Relaxed crystal structures

CrMn2Fe2B5 (Cmcm), relaxed in PBE:
{"group": "Cmcm", "cell": {"a": 14.703, "b": 7.641, "c": 2.938}, "sites": [["Cr", "4c", 0, 0.1443, 0.25], ["Fe", "8g", 0.1989, 0.1445, 0.25], ["Mn", "8g", 0.3987, 0.1404, 0.25], ["B", "4c", 0, 0.4318, 0.25], ["B", "8g", 0.2017, 0.4318, 0.25], ["B", "8g", 0.3999, 0.4328, 0.25]]}
